Relaxed structures: Pm-3m ScAl3(111) on R-3m Bi2GeTe4(0001)

4 cells of ScAl3(111) on 7 of Bi2GeTe4(0001), with [1-10] along [41-50]; the film is strained by −0.7% and −0.7% in the plane and +0.5% along its normal. The learned potential PET-MAD placed the film on the substrate, for up to three pairs of terminations. DFT then relaxed up to 6 Å on each side of the interface, with the rest of the substrate held and the rest of the film rigid, and the same atoms of each slab alone.

The interface (60 Al, 28 Bi, 14 Ge, 20 Sc and 56 Te atoms), relaxed in r2SCAN+rVV10:
178
Lattice="-2.1663 11.2564 0 -8.6652 -7.5043 0 0 0 50.4" pbc="T T F"
Te -8.662 -2.5 6.554
Te -4.33 -2.5 6.554
Te -6.496 1.252 6.554
Te -2.163 1.252 6.554
Te -8.662 5.005 6.554
Te -4.33 5.005 6.554
Te -2.163 8.757 6.554
Bi -6.493 -3.751 8.297
Bi -8.66 0.001 8.297
Bi -4.327 0.001 8.297
Bi -10.826 3.754 8.297
Bi -6.493 3.754 8.297
Bi -2.161 3.754 8.297
Bi -4.327 7.506 8.297
Te -8.663 -5.001 10.405
Te -6.497 -1.249 10.405
Te -2.164 -1.249 10.405
Te -8.663 2.503 10.405
Te -4.331 2.503 10.405
Te -6.497 6.255 10.405
Te -2.164 6.255 10.405
Ge -8.665 -2.501 12.042
Ge -4.333 -2.501 12.042
Ge -6.499 1.251 12.042
Ge -2.166 1.251 12.042
Ge -8.665 5.003 12.042
Ge -4.333 5.003 12.042
Ge -2.166 8.755 12.042
Te -6.499 -3.752 13.689
Te -8.665 0 13.689
Te -4.333 0 13.689
Te 0 0 13.689
Te -6.499 3.752 13.689
Te -2.166 3.752 13.689
Te -4.333 7.504 13.689
Bi -8.665 -5.003 15.782
Bi -6.499 -1.251 15.782
Bi -2.166 -1.251 15.782
Bi -8.665 2.501 15.782
Bi -4.333 2.501 15.782
Bi -6.499 6.254 15.782
Bi -2.166 6.254 15.782
Te -8.665 -2.501 17.527
Te -4.333 -2.501 17.527
Te -6.499 1.251 17.527
Te -2.166 1.251 17.527
Te -8.665 5.003 17.527
Te -4.333 5.003 17.527
Te -2.166 8.755 17.527
Te -6.499 -3.752 20.649
Te -8.665 0 20.649
Te -4.333 0 20.649
Te 0 0 20.649
Te -6.499 3.752 20.649
Te -2.166 3.752 20.649
Te -4.333 7.504 20.649
Bi -8.665 -5.003 22.394
Bi -6.499 -1.251 22.394
Bi -2.166 -1.251 22.394
Bi -8.665 2.501 22.394
Bi -4.333 2.501 22.394
Bi -6.499 6.254 22.394
Bi -2.166 6.254 22.394
Te -8.665 -2.501 24.487
Te -4.333 -2.501 24.487
Te -6.499 1.251 24.487
Te -2.166 1.251 24.487
Te -8.665 5.003 24.487
Te -4.333 5.003 24.487
Te -2.166 8.755 24.487
Ge -6.499 -3.752 26.134
Ge -8.665 0 26.134
Ge -4.333 0 26.134
Ge 0 0 26.134
Ge -6.499 3.752 26.134
Ge -2.166 3.752 26.134
Ge -4.333 7.504 26.134
Te -4.329 2.497 27.734
Te -8.717 -4.957 27.838
Te -6.431 -1.227 27.834
Te -2.146 -1.225 27.779
Te -8.665 2.473 27.785
Te -6.512 6.182 27.849
Te -2.203 6.258 27.783
Bi -4.282 -2.562 29.839
Bi -8.646 -2.427 29.828
Bi -6.464 1.312 29.817
Bi -2.246 1.256 29.823
Bi -4.295 4.93 29.83
Bi -8.748 4.986 29.845
Bi -2.173 8.743 29.936
Te -6.502 -3.747 31.535
Te -4.271 -0.103 31.788
Te -0.168 -0.011 31.774
Te -8.581 0.133 31.772
Te -6.626 3.744 31.786
Te -2.094 3.868 31.799
Te -4.258 7.349 31.79
Al -8.641 -5.587 34.31
Al -9.15 -2.751 34.339
Al -4.303 -1.951 34.345
Al -7.027 -0.961 34.311
Sc -2.17 0.003 34.263
Sc -7.583 1.886 34.271
Al -8.208 4.715 34.347
Sc -3.248 5.632 34.266
Al -5.997 6.574 34.305
Sc -6.498 -3.749 34.427
Al -9.745 -0.05 34.383
Al -4.888 1.01 34.376
Al -10.239 2.842 34.374
Al -2.766 2.781 34.383
Al -5.355 3.733 34.38
Al -3.841 8.481 34.38
Al -7.06 -5.333 36.737
Al -4.861 -3.443 36.74
Al -7.587 -2.482 36.739
Al -2.703 -1.554 36.721
Sc -5.404 -0.628 36.726
Al -8.12 0.296 36.674
Al -0.537 0.326 36.674
Al -3.245 1.246 36.711
Al -5.968 2.185 36.715
Al -8.662 3.118 36.724
Sc -1.092 3.14 36.724
Al -3.796 4.073 36.712
Sc -6.511 4.991 36.725
Al -1.641 5.943 36.721
Al -4.349 6.881 36.674
Sc -2.17 8.756 36.738
Al -8.128 -4.067 39.095
Al -5.962 -2.191 39.095
Sc -8.669 -1.253 39.095
Al -3.795 -0.315 39.095
Al -6.503 0.623 39.095
Al -9.211 1.561 39.095
Al -1.629 1.561 39.095
Sc -4.337 2.499 39.095
Al -7.045 3.437 39.095
Sc -9.752 4.375 39.095
Al -2.171 4.375 39.095
Al -4.878 5.313 39.095
Al -7.586 6.251 39.095
Al -2.712 7.189 39.095
Sc -5.42 8.127 39.095
Al -3.254 10.003 39.095
Sc -6.503 -3.753 41.416
Sc -2.171 -0.001 41.416
Sc -7.587 1.875 41.416
Sc -3.254 5.627 41.416
Al -8.664 -5.635 41.479
Al -9.209 -2.805 41.481
Al -4.331 -1.883 41.479
Al -7.059 -0.94 41.48
Al -9.747 -0.007 41.479
Al -4.876 0.947 41.481
Al -10.292 2.823 41.481
Al -2.727 2.812 41.48
Al -5.414 3.745 41.479
Al -8.142 4.688 41.48
Al -5.959 6.575 41.481
Al -3.81 8.44 41.48
Sc -5.422 -0.623 43.797
Sc -1.09 3.129 43.797
Sc -6.506 5.005 43.797
Sc -2.173 8.757 43.797
Al -7.053 -5.334 43.89
Al -4.858 -3.433 43.892
Al -7.598 -2.487 43.89
Al -2.72 -1.582 43.89
Al -8.136 0.294 43.89
Al -0.525 0.319 43.892
Al -3.265 1.265 43.89
Al -5.941 2.195 43.892
Al -8.681 3.141 43.89
Al -3.804 4.046 43.89
Al -1.608 5.948 43.892
Al -4.348 6.893 43.89

The strained slab of Pm-3m ScAl3(111) alone (60 Al and 20 Sc atoms), relaxed in r2SCAN+rVV10:
80
Lattice="-2.1663 11.2564 0 -8.6652 -7.5043 0 0 0 23.04" pbc="T T F"
Al -8.637 -5.64 6.668
Al -9.198 -2.792 6.655
Al -4.305 -1.888 6.668
Al -7.066 -0.931 6.668
Al -9.721 -0.012 6.668
Al -4.865 0.96 6.655
Al -10.281 2.836 6.655
Al -2.734 2.821 6.667
Al -5.388 3.74 6.668
Al -8.15 4.697 6.668
Al -5.948 6.588 6.655
Al -3.817 8.45 6.667
Sc -6.497 -3.75 6.836
Sc -2.164 0.002 6.836
Sc -7.58 1.879 6.836
Sc -3.247 5.631 6.836
Al -7.046 -5.336 9.125
Al -4.852 -3.429 9.124
Al -7.591 -2.48 9.124
Al -2.713 -1.584 9.125
Al -8.129 0.293 9.125
Al -0.519 0.323 9.124
Al -3.258 1.272 9.124
Al -5.935 2.199 9.124
Al -8.674 3.148 9.124
Al -3.797 4.045 9.125
Al -1.602 5.952 9.124
Al -4.341 6.9 9.124
Sc -5.412 -0.618 9.178
Sc -1.079 3.135 9.178
Sc -6.495 5.011 9.178
Sc -2.162 8.763 9.178
Al -8.123 -4.068 11.52
Al -5.957 -2.192 11.52
Sc -8.665 -1.254 11.52
Al -3.791 -0.316 11.52
Al -6.498 0.622 11.52
Al -9.206 1.56 11.52
Al -1.624 1.56 11.52
Sc -4.332 2.498 11.52
Al -7.04 3.436 11.52
Sc -9.748 4.374 11.52
Al -2.166 4.374 11.52
Al -4.874 5.312 11.52
Al -7.582 6.25 11.52
Al -2.707 7.188 11.52
Sc -5.415 8.126 11.52
Al -3.249 10.002 11.52
Sc -6.499 -3.754 13.84
Sc -2.166 -0.002 13.84
Sc -7.582 1.874 13.84
Sc -3.249 5.627 13.84
Al -8.659 -5.636 13.903
Al -9.204 -2.806 13.906
Al -4.326 -1.884 13.903
Al -7.054 -0.941 13.905
Al -9.742 -0.008 13.903
Al -4.872 0.946 13.906
Al -10.287 2.822 13.906
Al -2.722 2.811 13.905
Al -5.41 3.744 13.903
Al -8.138 4.687 13.905
Al -5.955 6.574 13.906
Al -3.805 8.439 13.905
Sc -5.418 -0.624 16.222
Sc -1.085 3.128 16.222
Sc -6.501 5.004 16.222
Sc -2.168 8.756 16.222
Al -7.048 -5.335 16.315
Al -4.853 -3.434 16.317
Al -7.593 -2.488 16.315
Al -2.716 -1.583 16.315
Al -8.131 0.293 16.315
Al -0.52 0.318 16.317
Al -3.26 1.264 16.315
Al -5.936 2.194 16.317
Al -8.676 3.14 16.315
Al -3.799 4.045 16.315
Al -1.603 5.947 16.317
Al -4.343 6.893 16.315
